Rb2CuBi (Cmcm)

This crystal was built from Rb2AgBi (Cmcm; itself a constructed crystal) by replacing Ag by Cu.

We optimised the atoms and lattice with plane-wave HSE06 in our DFT code, keeping the symmetry. For comparison we relaxed it with r2SCAN (our DFT code), r2SCAN+SOC (our DFT code) and the machine-learned potential PET-OMat-S.

Computing times, on virtual CPUs of a shared AMD EPYC server
Method | k-points | One run
HSE06 (our DFT code) | 4×4×4 | 57 s on 4 CPUs
r2SCAN (our DFT code) | 4×4×4 | 59 s on 1 CPU
r2SCAN+SOC (our DFT code) | 4×4×4 | 68 s on 2 CPUs
TASK (VASP) | 4×4×4 | not given
DD-PBE0 (our DFT code) | 2×2×2 | 48 s on 1 CPU
PET-OMat-S | n/a | under 1 s on 1 CPU
One run is the wall time to compute the 8-atom cell from scratch, at fixed geometry with those k-points, plus any analysis of its bands, orbitals and charges, which differs between methods. One run of DD-PBE0 (our DFT code) leaves out the run for its permittivity.

The crystal is orthorhombic (Cmcm). Its primitive cell in extended XYZ format, in Å:
8
Lattice="5.6486 -4.0502 0 5.6486 4.0502 0 0 0 6.7827" pbc="T T T"
Rb 7.521 -1.346 1.696
Rb 3.777 1.346 5.087
Rb 7.521 1.346 5.087
Rb 3.777 -1.346 1.696
Cu 0 0 0
Cu 0 0 3.391
Bi 5.649 2.083 1.696
Bi 5.649 -2.083 5.087

At 0 K, HSE06 finds no imaginary vibration at the zone centre, though PBEsol in our DFT code finds a vibration that is very soft or unstable.

Property | Method and value
Band gap (eV) | HSE06 gives 1.14, r2SCAN gives 0.99, r2SCAN+SOC gives 0.90
Formation energy (eV/atom) | HSE06 gives −0.300, r2SCAN gives −0.295, r2SCAN+SOC gives −0.278, PET-OMat-S gives −0.190
Volume per atom (Å³) | HSE06 gives 38.79, r2SCAN gives 38.11, r2SCAN+SOC gives 38.02, PET-OMat-S gives 39.05
Bulk modulus (GPa) | PET-OMat-S gives 14
Harmonic-mean electron mass (m_e) | r2SCAN gives 0.210, r2SCAN+SOC gives 0.203
Harmonic-mean hole mass (m_e) | r2SCAN+SOC gives 0.93
Shear modulus (GPa) | PET-OMat-S gives 6

In HSE06 the gap is indirect. TASK in the program VASP disagrees on the band gap, giving 2.06 eV. LDA in the program GPAW disagrees on the band gap, giving 0.49 eV.